Relaxed structures from a DFT study of hexafluoroacetylacetone (enol) adsorbed on amorphous Si3N4 with 4.3 NH2 and 4.3 NH per nm²

They can include metastable forms and reference structures, such as a clean host or a free molecule. Learned potentials proposed many of the starting structures, and made any amorphous part.

A slab (C5F6H30N46O2Si31), relaxed in r2SCAN+rVV10 with the first 39 atoms held:
120
Lattice="10.7284 0 0 0.5929 10.8538 0 0 0 30" pbc="T T F"
H 2.188 4.547 5
H 5.754 2.33 5.18
H 10.494 4.261 5.169
H 3.997 7.335 5.398
H 6.981 8.052 5.417
H 3.483 2.948 5.589
H 6.258 10.457 5.727
H 5.228 4.859 5.786
Si 1.007 4.577 5.898
H 1.956 8.568 6.009
H 10.335 1.802 6.179
N 3.734 6.919 6.282
Si 5.192 1.868 6.478
N 3.711 2.662 6.536
N 8.811 6.255 6.483
H 2.967 10.382 6.474
N 5.474 0.144 6.553
H 8.732 0.884 6.606
H 11.187 8.916 6.608
N 0.959 6.191 6.706
Si 7.428 7.49 6.714
N 8.138 0.096 6.828
Si 4.791 5.75 6.882
Si 2.231 7.385 6.867
N 10.335 8.554 7.019
N 1.193 3.546 7.276
Si 10.277 6.88 7.401
N 3.258 10.443 7.433
Si 10.619 2.415 7.501
N 6.178 6.616 7.522
Si 6.697 0.455 7.707
N 6.376 2.136 7.84
Si 2.889 3.427 7.774
Si 9.291 9.658 7.783
Si 8.696 4.95 7.914
N 7.897 8.588 7.904
N 9.094 3.269 7.985
N 3.942 4.813 8.137
N 2.371 7.853 8.543
Si 2.251 0.796 8.617
N 0.529 1.136 8.567
Si 3.47 9.266 8.635
Si 7.496 3.026 8.847
N 9.792 5.973 8.789
N 7.275 4.744 8.897
N 3.074 2.258 8.991
N 4.974 8.633 8.986
Si 6.625 8.927 9.004
Si 6.405 6.191 9.208
N 7.097 10.527 9.345
N 9.646 10.503 9.314
Si 3.917 5.086 9.831
N 3.4 10.56 9.812
Si 10.519 0.264 9.912
Si 1.982 7.076 10.111
N 6.994 7.609 10.101
N 5.006 6.284 10.244
N 2.298 5.351 10.276
Si 10.07 5.734 10.441
N 7.781 2.454 10.462
Si 8.425 10.315 10.503
Si 3.64 2.434 10.622
N 4.623 3.779 10.608
Si 4.721 7.956 10.608
N 0.957 9.675 10.629
N 10.545 4.105 10.785
N 0.396 7.05 10.761
N 3.057 8.022 11.143
N 4.725 1.24 11.223
N 10.448 1.351 11.281
Si 9.435 2.788 11.273
Si 4.326 10.701 11.287
Si 1.471 4.25 11.398
Si 10.645 8.56 11.441
N 8.963 8.826 11.352
Si 6.435 1.741 11.54
H 5.061 3.989 11.503
N 8.752 6.009 11.524
Si 7.957 7.474 11.469
N 2.205 2.672 11.57
N 5.228 9.26 11.685
H 6.192 9.574 11.791
N 7.257 0.272 11.878
Si 2.13 9.366 11.873
H 8.53 5.234 12.148
Si 1.237 1.398 12.263
N 2.918 10.831 12.336
H 7.627 0.047 12.799
N 6.203 2.843 12.822
N 9.026 3.308 12.874
H 6.036 7.801 12.947
N 0.852 8.793 12.886
N 1.583 4.949 12.955
N 7.007 7.486 13.044
H 1.323 5.91 13.111
H 6.998 3.34 13.197
H 9.849 3.716 13.309
H 5.519 2.612 13.528
H 8.734 2.561 13.509
H 7.004 6.576 13.499
H 0.907 8.221 13.713
H 7.427 8.228 13.741
N 0.75 1.825 13.845
H 1.433 4.362 13.763
H 10.576 1.485 14.164
O 7.892 9.419 14.489
O 8.548 1.06 14.643
H 1.44 1.648 14.562
F 5.184 8.862 15.154
C 7.299 9.853 15.507
C 7.838 1.154 15.651
F 7.138 3.417 15.786
C 6.198 8.927 16.05
C 6.916 0.213 16.151
F 6.665 7.669 16.187
C 7.929 2.503 16.404
F 9.177 2.985 16.376
H 6.355 0.441 17.043
F 5.68 9.302 17.22
F 7.537 2.442 17.683

A slab (C5F6H30N46O2Si31), relaxed in r2SCAN+rVV10 with the first 39 atoms held:
120
Lattice="10.7284 0 0 0.5929 10.8538 0 0 0 30" pbc="T T F"
H 2.188 4.547 5
H 5.754 2.33 5.18
H 10.494 4.261 5.169
H 3.997 7.335 5.398
H 6.981 8.052 5.417
H 3.483 2.948 5.589
H 6.258 10.457 5.727
H 5.228 4.859 5.786
Si 1.007 4.577 5.898
H 1.956 8.568 6.009
H 10.335 1.802 6.179
N 3.734 6.919 6.282
Si 5.192 1.868 6.478
N 3.711 2.662 6.536
N 8.811 6.255 6.483
H 2.967 10.382 6.474
N 5.474 0.144 6.553
H 8.732 0.884 6.606
H 11.187 8.916 6.608
N 0.959 6.191 6.706
Si 7.428 7.49 6.714
N 8.138 0.096 6.828
Si 4.791 5.75 6.882
Si 2.231 7.385 6.867
N 10.335 8.554 7.019
N 1.193 3.546 7.276
Si 10.277 6.88 7.401
N 3.258 10.443 7.433
Si 10.619 2.415 7.501
N 6.178 6.616 7.522
Si 6.697 0.455 7.707
N 6.376 2.136 7.84
Si 2.889 3.427 7.774
Si 9.291 9.658 7.783
Si 8.696 4.95 7.914
N 7.897 8.588 7.904
N 9.094 3.269 7.985
N 3.942 4.813 8.137
N 2.371 7.853 8.543
Si 2.245 0.805 8.602
N 0.529 1.14 8.566
Si 3.456 9.268 8.646
Si 7.497 3.027 8.847
N 9.793 5.966 8.787
N 7.272 4.743 8.886
N 3.069 2.262 8.989
N 4.975 8.678 9.023
Si 6.636 8.932 9.01
Si 6.421 6.195 9.219
N 7.105 10.532 9.344
N 9.653 10.514 9.308
Si 3.907 5.074 9.822
N 3.38 10.576 9.808
Si 10.527 0.26 9.912
Si 1.983 7.076 10.114
N 5.003 6.257 10.217
N 6.92 7.651 10.164
N 2.298 5.351 10.286
N 7.776 2.451 10.463
Si 10.036 5.743 10.451
Si 8.438 10.316 10.501
Si 3.628 2.45 10.616
N 4.624 3.778 10.601
Si 4.774 7.911 10.591
N 0.965 9.672 10.628
N 0.389 7.053 10.742
N 10.526 4.114 10.836
N 3.088 8.022 11.129
N 4.712 1.247 11.204
N 10.452 1.346 11.286
Si 9.424 2.782 11.29
N 8.963 8.841 11.335
Si 4.269 10.763 11.27
Si 1.458 4.271 11.419
Si 10.638 8.555 11.427
Si 6.421 1.757 11.538
H 5.067 3.989 11.493
N 8.672 6.004 11.456
N 2.198 2.681 11.569
Si 7.914 7.508 11.585
N 5.192 9.289 11.744
H 6.161 9.599 11.848
N 7.264 0.299 11.865
Si 2.125 9.339 11.879
H 8.623 5.369 12.248
Si 1.236 1.407 12.253
N 2.9 10.825 12.34
H 4.9 9.005 12.724
N 6.184 2.872 12.797
H 7.994 10.792 12.797
N 9.006 3.23 12.912
N 0.846 8.767 12.883
N 1.506 5.025 12.954
H 6.939 3.464 13.11
H 1.993 5.902 13.07
N 7.131 7.587 13.087
H 9.832 3.546 13.412
H 6.458 6.898 13.39
H 8.576 2.508 13.479
H 5.503 2.667 13.512
H 0.933 8.089 13.626
H 6.991 8.447 13.599
N 0.791 1.869 13.847
H 1.576 4.455 13.783
O 4.196 8.16 13.978
O 5.901 10.548 14.118
H 10.749 1.351 14.25
H 1.567 1.836 14.499
F 4.04 2.129 15.057
C 3.943 8.578 15.129
C 5.204 10.688 15.134
F 2.064 7.115 15.295
C 4.305 9.786 15.728
C 4.731 1.219 15.809
F 6.001 1.643 15.85
C 3.133 7.581 15.981
F 3.896 6.515 16.279
H 3.892 10.026 16.694
F 4.235 1.288 17.048
F 2.672 8.087 17.131

A slab (C5F6H30N46O2Si31), relaxed in r2SCAN+rVV10 with the first 39 atoms held:
120
Lattice="10.7284 0 0 0.5929 10.8538 0 0 0 30" pbc="T T F"
H 2.188 4.547 5
H 5.754 2.33 5.18
H 10.494 4.261 5.169
H 3.997 7.335 5.398
H 6.981 8.052 5.417
H 3.483 2.948 5.589
H 6.258 10.457 5.727
H 5.228 4.859 5.786
Si 1.007 4.577 5.898
H 1.956 8.568 6.009
H 10.335 1.802 6.179
N 3.734 6.919 6.282
Si 5.192 1.868 6.478
N 3.711 2.662 6.536
N 8.811 6.255 6.483
H 2.967 10.382 6.474
N 5.474 0.144 6.553
H 8.732 0.884 6.606
H 11.187 8.916 6.608
N 0.959 6.191 6.706
Si 7.428 7.49 6.714
N 8.138 0.096 6.828
Si 4.791 5.75 6.882
Si 2.231 7.385 6.867
N 10.335 8.554 7.019
N 1.193 3.546 7.276
Si 10.277 6.88 7.401
N 3.258 10.443 7.433
Si 10.619 2.415 7.501
N 6.178 6.616 7.522
Si 6.697 0.455 7.707
N 6.376 2.136 7.84
Si 2.889 3.427 7.774
Si 9.291 9.658 7.783
Si 8.696 4.95 7.914
N 7.897 8.588 7.904
N 9.094 3.269 7.985
N 3.942 4.813 8.137
N 2.371 7.853 8.543
Si 2.262 0.795 8.616
N 0.54 1.135 8.557
Si 3.486 9.259 8.629
Si 7.496 3.029 8.837
N 9.799 5.966 8.784
N 7.275 4.741 8.893
N 3.072 2.264 9.002
N 4.981 8.624 8.994
Si 6.638 8.92 9.037
Si 6.423 6.198 9.214
N 7.104 10.532 9.344
N 9.648 10.519 9.314
Si 3.916 5.094 9.825
N 3.428 10.559 9.809
Si 10.526 0.272 9.895
Si 1.969 7.064 10.103
N 7.03 7.593 10.103
N 5.013 6.28 10.245
N 2.292 5.342 10.276
Si 10.044 5.742 10.441
N 7.787 2.459 10.455
Si 8.427 10.343 10.509
Si 3.647 2.449 10.63
N 4.628 3.792 10.602
Si 4.71 7.94 10.612
N 0.97 9.69 10.616
N 10.527 4.108 10.797
N 0.385 7.055 10.756
N 3.042 7.995 11.137
N 4.743 1.271 11.237
N 10.479 1.359 11.262
Si 9.435 2.777 11.263
Si 4.388 10.706 11.257
Si 1.452 4.255 11.398
Si 10.645 8.578 11.42
N 8.967 8.866 11.369
Si 6.449 1.781 11.543
H 5.078 4.023 11.482
N 8.74 6.026 11.512
Si 7.933 7.51 11.534
N 2.22 2.693 11.6
N 5.265 9.274 11.584
Si 2.153 9.362 11.835
N 7.381 0.391 11.896
Si 1.261 1.391 12.24
H 8.578 5.311 12.213
N 2.959 10.825 12.324
H 5.859 9.151 12.394
H 7.876 10.688 12.733
N 6.198 2.881 12.826
N 9.014 3.231 12.891
N 0.872 8.795 12.875
N 1.503 4.948 12.97
N 7.062 7.632 13.043
H 1.012 5.814 13.138
H 6.916 3.502 13.164
H 6.444 6.848 13.229
H 8.566 2.494 13.425
H 5.39 2.799 13.42
H 9.857 3.489 13.396
F 4.338 6.006 13.642
H 0.987 8.081 13.579
H 1.409 4.311 13.749
N 0.725 1.751 13.838
H 7.697 7.71 13.831
H 10.583 1.289 14.069
F 5.204 0.151 14.207
H 5.353 8.626 14.498
H 1.392 1.513 14.561
F 3.646 1.534 14.814
C 4.111 6.27 14.937
C 4.349 8.76 14.874
C 4.23 0.372 15.108
C 3.562 7.679 15.123
C 3.829 10.052 15.177
F 3.3 5.348 15.436
F 5.302 6.163 15.567
O 2.327 7.748 15.558
O 2.699 10.267 15.627
H 2.144 8.738 15.66
F 4.821 0.504 16.309

A slab (C5F6H30N46O2Si31), relaxed in r2SCAN+rVV10 with the first 39 atoms held:
120
Lattice="10.7284 0 0 0.5929 10.8538 0 0 0 30" pbc="T T F"
H 2.188 4.547 5
H 5.754 2.33 5.18
H 10.494 4.261 5.169
H 3.997 7.335 5.398
H 6.981 8.052 5.417
H 3.483 2.948 5.589
H 6.258 10.457 5.727
H 5.228 4.859 5.786
Si 1.007 4.577 5.898
H 1.956 8.568 6.009
H 10.335 1.802 6.179
N 3.734 6.919 6.282
Si 5.192 1.868 6.478
N 3.711 2.662 6.536
N 8.811 6.255 6.483
H 2.967 10.382 6.474
N 5.474 0.144 6.553
H 8.732 0.884 6.606
H 11.187 8.916 6.608
N 0.959 6.191 6.706
Si 7.428 7.49 6.714
N 8.138 0.096 6.828
Si 4.791 5.75 6.882
Si 2.231 7.385 6.867
N 10.335 8.554 7.019
N 1.193 3.546 7.276
Si 10.277 6.88 7.401
N 3.258 10.443 7.433
Si 10.619 2.415 7.501
N 6.178 6.616 7.522
Si 6.697 0.455 7.707
N 6.376 2.136 7.84
Si 2.889 3.427 7.774
Si 9.291 9.658 7.783
Si 8.696 4.95 7.914
N 7.897 8.588 7.904
N 9.094 3.269 7.985
N 3.942 4.813 8.137
N 2.371 7.853 8.543
Si 2.256 0.798 8.612
N 0.537 1.138 8.561
Si 3.482 9.261 8.635
Si 7.497 3.029 8.835
N 9.803 5.96 8.788
N 7.271 4.738 8.886
N 3.075 2.263 8.998
N 4.98 8.645 9.034
Si 6.644 8.91 9.042
Si 6.425 6.199 9.216
N 7.099 10.528 9.342
N 9.644 10.522 9.315
Si 3.909 5.104 9.818
N 3.408 10.563 9.808
Si 10.523 0.269 9.9
Si 1.956 7.073 10.109
N 7.045 7.582 10.088
N 5.008 6.283 10.239
N 2.285 5.35 10.268
N 7.787 2.46 10.455
Si 10.03 5.747 10.454
Si 8.421 10.341 10.506
Si 3.645 2.449 10.623
N 4.627 3.797 10.601
Si 4.707 7.936 10.637
N 0.958 9.683 10.62
N 10.528 4.117 10.839
N 11.1 7.061 10.768
N 4.734 1.265 11.229
N 3.033 7.993 11.154
Si 4.373 10.701 11.246
N 10.479 1.358 11.269
Si 9.431 2.777 11.278
Si 1.465 4.265 11.402
Si 10.617 8.582 11.433
N 8.935 8.864 11.37
Si 6.445 1.771 11.532
H 5.053 4.085 11.47
N 8.704 6.009 11.506
N 2.221 2.692 11.587
Si 7.898 7.499 11.557
N 5.28 9.277 11.613
Si 2.136 9.364 11.848
N 7.392 0.4 11.898
Si 1.264 1.397 12.234
H 8.617 5.318 12.244
N 2.955 10.823 12.329
H 5.4 9.099 12.602
H 7.749 10.636 12.663
N 6.191 2.78 12.905
N 8.984 3.211 12.904
N 0.846 8.823 12.883
N 1.626 4.977 12.958
N 7.008 7.49 13.034
H 6.841 3.522 13.121
H 1.329 5.934 13.08
H 5.243 2.99 13.173
H 8.512 2.469 13.411
H 9.828 3.422 13.429
H 7.062 6.652 13.593
H 7.035 8.303 13.633
H 0.931 8.174 13.651
N 0.755 1.816 13.83
H 1.394 4.406 13.759
H 10.678 1.289 14.146
H 4.169 0.659 14.368
O 6.219 10.523 14.437
H 1.49 1.718 14.518
O 3.757 1.458 14.791
F 8.687 9.687 14.815
C 6.277 0.299 15.272
F 8.577 0.882 15.34
F 4.045 4.192 15.392
C 8.321 10.715 15.566
C 4.581 1.936 15.688
C 5.802 1.43 15.999
C 4.044 3.213 16.306
H 6.423 1.918 16.735
F 2.785 3.044 16.727
F 8.445 10.369 16.86
F 4.786 3.607 17.345

A slab (C5F6H30N46O2Si31), relaxed in r2SCAN+rVV10 with the first 39 atoms held:
120
Lattice="10.7284 0 0 0.5929 10.8538 0 0 0 30" pbc="T T F"
H 2.188 4.547 5
H 5.754 2.33 5.18
H 10.494 4.261 5.169
H 3.997 7.335 5.398
H 6.981 8.052 5.417
H 3.483 2.948 5.589
H 6.258 10.457 5.727
H 5.228 4.859 5.786
Si 1.007 4.577 5.898
H 1.956 8.568 6.009
H 10.335 1.802 6.179
N 3.734 6.919 6.282
Si 5.192 1.868 6.478
N 3.711 2.662 6.536
N 8.811 6.255 6.483
H 2.967 10.382 6.474
N 5.474 0.144 6.553
H 8.732 0.884 6.606
H 11.187 8.916 6.608
N 0.959 6.191 6.706
Si 7.428 7.49 6.714
N 8.138 0.096 6.828
Si 4.791 5.75 6.882
Si 2.231 7.385 6.867
N 10.335 8.554 7.019
N 1.193 3.546 7.276
Si 10.277 6.88 7.401
N 3.258 10.443 7.433
Si 10.619 2.415 7.501
N 6.178 6.616 7.522
Si 6.697 0.455 7.707
N 6.376 2.136 7.84
Si 2.889 3.427 7.774
Si 9.291 9.658 7.783
Si 8.696 4.95 7.914
N 7.897 8.588 7.904
N 9.094 3.269 7.985
N 3.942 4.813 8.137
N 2.371 7.853 8.543
Si 2.258 0.791 8.622
N 0.536 1.133 8.554
Si 3.493 9.254 8.62
Si 7.495 3.032 8.843
N 9.796 5.97 8.785
N 7.272 4.742 8.882
N 3.065 2.26 9.008
N 4.986 8.626 8.989
Si 6.643 8.921 9.039
Si 6.429 6.2 9.217
N 7.101 10.534 9.345
N 9.641 10.517 9.316
Si 3.925 5.084 9.828
N 3.413 10.539 9.818
Si 10.507 0.298 9.891
Si 1.985 7.033 10.089
N 7.025 7.6 10.109
N 5.014 6.279 10.238
N 2.3 5.323 10.282
Si 10.024 5.734 10.441
N 7.788 2.476 10.464
Si 8.417 10.337 10.516
Si 3.646 2.457 10.639
N 4.641 3.787 10.602
Si 4.733 7.939 10.608
N 0.947 9.706 10.617
N 0.398 7.04 10.746
N 10.524 4.118 10.814
N 3.045 7.982 11.114
N 4.75 1.278 11.236
N 10.481 1.369 11.263
Si 9.43 2.788 11.291
Si 10.63 8.553 11.335
Si 4.405 10.717 11.262
Si 1.439 4.265 11.434
N 8.974 8.856 11.364
H 5.101 4.002 11.485
N 8.696 6.006 11.481
Si 6.461 1.783 11.556
N 2.228 2.711 11.623
Si 7.917 7.506 11.561
N 5.255 9.278 11.586
Si 2.219 9.395 11.722
N 7.359 0.369 11.889
Si 1.26 1.403 12.254
H 8.664 5.391 12.289
N 2.951 10.838 12.304
H 5.787 9.114 12.436
N 6.211 2.896 12.827
N 0.963 8.686 12.848
H 8.094 10.803 12.796
N 9.04 3.211 12.924
N 1.417 4.958 13.004
N 7.026 7.649 13.023
H 6.982 3.446 13.182
H 0.66 5.555 13.317
H 6.494 6.843 13.328
H 1.143 7.799 13.31
H 9.867 3.543 13.414
H 8.649 2.468 13.493
H 5.516 2.683 13.527
H 11.21 9.288 13.543
H 1.706 4.354 13.759
H 7.536 8.014 13.819
N 0.735 1.692 13.857
H 10.591 1.253 14.129
O 10.105 7.022 14.268
O 9.858 10.04 14.402
H 1.425 1.509 14.573
F 6.605 0.17 15.031
F 7.783 5.415 15.253
C 9.382 7.171 15.26
C 9.099 9.65 15.311
F 9.812 4.889 15.805
C 8.861 8.361 15.812
C 8.889 5.852 15.909
C 8.223 10.781 15.895
F 8.32 1.071 16.004
H 8.2 8.272 16.661
F 7.678 10.516 17.087
F 8.559 5.968 17.202

A slab (C5F6H30N46O2Si31), relaxed in r2SCAN+rVV10 with the first 39 atoms held:
120
Lattice="10.7284 0 0 0.5929 10.8538 0 0 0 30" pbc="T T F"
H 2.188 4.547 5
H 5.754 2.33 5.18
H 10.494 4.261 5.169
H 3.997 7.335 5.398
H 6.981 8.052 5.417
H 3.483 2.948 5.589
H 6.258 10.457 5.727
H 5.228 4.859 5.786
Si 1.007 4.577 5.898
H 1.956 8.568 6.009
H 10.335 1.802 6.179
N 3.734 6.919 6.282
Si 5.192 1.868 6.478
N 3.711 2.662 6.536
N 8.811 6.255 6.483
H 2.967 10.382 6.474
N 5.474 0.144 6.553
H 8.732 0.884 6.606
H 11.187 8.916 6.608
N 0.959 6.191 6.706
Si 7.428 7.49 6.714
N 8.138 0.096 6.828
Si 4.791 5.75 6.882
Si 2.231 7.385 6.867
N 10.335 8.554 7.019
N 1.193 3.546 7.276
Si 10.277 6.88 7.401
N 3.258 10.443 7.433
Si 10.619 2.415 7.501
N 6.178 6.616 7.522
Si 6.697 0.455 7.707
N 6.376 2.136 7.84
Si 2.889 3.427 7.774
Si 9.291 9.658 7.783
Si 8.696 4.95 7.914
N 7.897 8.588 7.904
N 9.094 3.269 7.985
N 3.942 4.813 8.137
N 2.371 7.853 8.543
Si 2.258 0.791 8.622
N 0.537 1.134 8.554
Si 3.493 9.254 8.62
Si 7.495 3.032 8.843
N 9.796 5.97 8.786
N 7.273 4.742 8.883
N 3.066 2.26 9.008
N 4.986 8.626 8.988
Si 6.643 8.921 9.039
Si 6.429 6.2 9.217
N 7.101 10.534 9.346
N 9.641 10.517 9.316
Si 3.926 5.084 9.828
N 3.413 10.539 9.818
Si 10.507 0.298 9.891
Si 1.985 7.033 10.089
N 7.024 7.6 10.11
N 5.014 6.278 10.238
N 2.3 5.323 10.281
Si 10.024 5.734 10.441
N 7.788 2.476 10.464
Si 8.418 10.337 10.516
Si 3.647 2.456 10.639
N 4.641 3.787 10.602
Si 4.734 7.939 10.607
N 0.948 9.706 10.617
N 0.398 7.039 10.747
N 10.524 4.118 10.814
N 3.045 7.982 11.114
N 4.75 1.278 11.237
N 10.48 1.369 11.264
Si 9.43 2.788 11.291
Si 10.631 8.552 11.334
Si 4.405 10.717 11.263
Si 1.439 4.265 11.434
N 8.976 8.856 11.362
H 5.1 4.002 11.485
N 8.696 6.006 11.481
Si 6.461 1.782 11.556
N 2.228 2.71 11.623
Si 7.918 7.506 11.56
N 5.254 9.277 11.587
Si 2.22 9.395 11.722
N 7.358 0.367 11.889
Si 1.26 1.403 12.254
H 8.664 5.391 12.288
N 2.951 10.838 12.305
H 5.793 9.116 12.433
N 6.211 2.894 12.829
N 0.964 8.686 12.848
H 8.1 10.806 12.798
N 9.04 3.214 12.923
N 1.42 4.958 13.003
N 7.031 7.655 13.024
H 6.98 3.446 13.183
H 0.664 5.557 13.316
H 6.491 6.856 13.331
H 1.144 7.798 13.309
H 9.865 3.549 13.413
H 8.648 2.472 13.493
H 5.515 2.682 13.527
H 11.209 9.287 13.543
H 1.7 4.349 13.758
H 7.548 8.014 13.819
N 0.736 1.694 13.858
H 10.593 1.255 14.132
O 10.105 7.013 14.257
O 9.853 10.027 14.407
H 1.428 1.513 14.573
F 6.633 0.184 15.064
F 7.799 5.394 15.242
C 9.392 7.155 15.257
C 9.107 9.632 15.324
F 9.831 4.871 15.787
C 8.876 8.341 15.822
C 8.905 5.831 15.899
C 8.242 10.763 15.926
F 8.356 1.041 16.061
H 8.226 8.246 16.679
F 7.69 10.482 17.111
F 8.577 5.937 17.194
